Relaxed surfaces of TaCuAg2Te4 (P-42m)

Miller indices refer to the conventional cell with roughly a = 6.4 Å, c = 5.9 Å. A slab's termination, or an adsorbate's site, needn't be the most stable one. Unless it was free, the lattice is the bulk crystal's, which may come from another functional.

A (211) slab (8 Ag, 4 Cu, 4 Ta and 16 Te atoms), relaxed in r2SCAN with the first 16 atoms held:
32
Lattice="8.7964 0 0 0.5158 10.8659 0 0 0 23.9557" pbc="T T F"
Cu 2.586 1.553 10.041
Ag 6.984 1.553 10.041
Te 2.716 4.126 10.036
Te 7.112 4.318 10.176
Te 0.506 0.652 11.264
Te 4.666 0.665 11.273
Ta 0.516 3.327 11.334
Ag 5.172 8.76 11.334
Ag 2.844 5.101 12.627
Cu 7.242 5.101 12.627
Te 7.372 7.674 12.622
Te 2.972 7.867 12.762
Te 5.162 4.2 13.85
Ag 0.516 1.443 13.92
Te 0.526 4.213 13.859
Ta 5.172 6.876 13.92
Te 6.771 0.565 7.435
Te 0.5 7.562 7.433
Te 2.565 0.807 7.561
Cu 7.328 8.972 7.919
Ag 2.685 9.005 7.957
Te 5.147 7.916 8.683
Ta 5.165 10.615 8.76
Ag 0.544 5.533 9.151
Cu 3.069 8.673 15.21
Ag 7.523 8.658 15.2
Te 2.735 0.427 15.357
Te 7.094 0.609 15.467
Ag 5.187 5.192 16.325
Ta 1.016 10.362 16.27
Te 5.177 7.858 16.47
Te 1.025 7.791 16.599
